Relaxed crystal structures

Bi2MnFeO6 (Pm), relaxed in r2SCAN+U+rVV10:
{"group": "Pm", "cell": {"a": 5.332, "b": 5.285, "c": 4.642, "beta": 92.25}, "sites": [["Bi", "1a", 0, 0, 0], ["Bi", "1b", 0.4869, 0.5, -0.015], ["Mn", "1a", 0.4368, 0, 0.5844], ["Fe", "1b", 0.9348, 0.5, 0.5443], ["O", "1a", 0.3954, 0, 0.1486], ["O", "1b", 0.9087, 0.5, 0.1449], ["O", "2c", 0.1822, 0.2456, 0.6779], ["O", "2c", 0.6779, 0.254, 0.6751]]}

Bi2MnFeO6 (Pc), relaxed in r2SCAN+U+rVV10:
{"group": "Pc", "cell": {"a": 5.428, "b": 5.364, "c": 8.522, "beta": 90.26}, "sites": [["Bi", "2a", 0, 0.0072, 0], ["Bi", "2a", 0.4979, 0.4907, 1.0022], ["Mn", "2a", 0.4455, 0.0049, 0.2846], ["Fe", "2a", 0.9496, 0.4952, 0.2715], ["O", "2a", 0.1378, 0.1893, 0.7819], ["O", "2a", 0.2228, 0.2825, 0.3404], ["O", "2a", 0.403, 0.08, 0.0459], ["O", "2a", 0.6354, 0.2995, 0.7922], ["O", "2a", 0.7169, 0.2147, 0.3311], ["O", "2a", 0.9227, 0.4404, 0.0475]]}

KMnO2 (Pmn21), relaxed in PBEsol:
{"group": "Pmn2_1", "cell": {"a": 2.848, "b": 6.765, "c": 5.4}, "sites": [["K", "2a", 0, 0.1468, 0], ["Mn", "2a", 0, 0.6282, -0.0107], ["O", "2a", 0, 0.1854, 0.5115], ["O", "2a", 0, 0.5357, 0.3669]]}

KMnO2 (C2/m), relaxed in PBEsol:
{"group": "C2/m", "cell": {"a": 6.219, "b": 2.859, "c": 6.406, "beta": 113.77}, "sites": [["Mn", "2a", 0, 0, 0], ["K", "2d", 0, 0.5, 0.5], ["O", "4i", 0.3206, 0, 0.8158]]}

NaMnO2 (C2/m), relaxed in PBEsol:
{"group": "C2/m", "cell": {"a": 5.7, "b": 2.824, "c": 5.793, "beta": 113.73}, "sites": [["Mn", "2a", 0, 0, 0], ["Na", "2d", 0, 0.5, 0.5], ["O", "4i", 0.2989, 0, 0.7939]]}
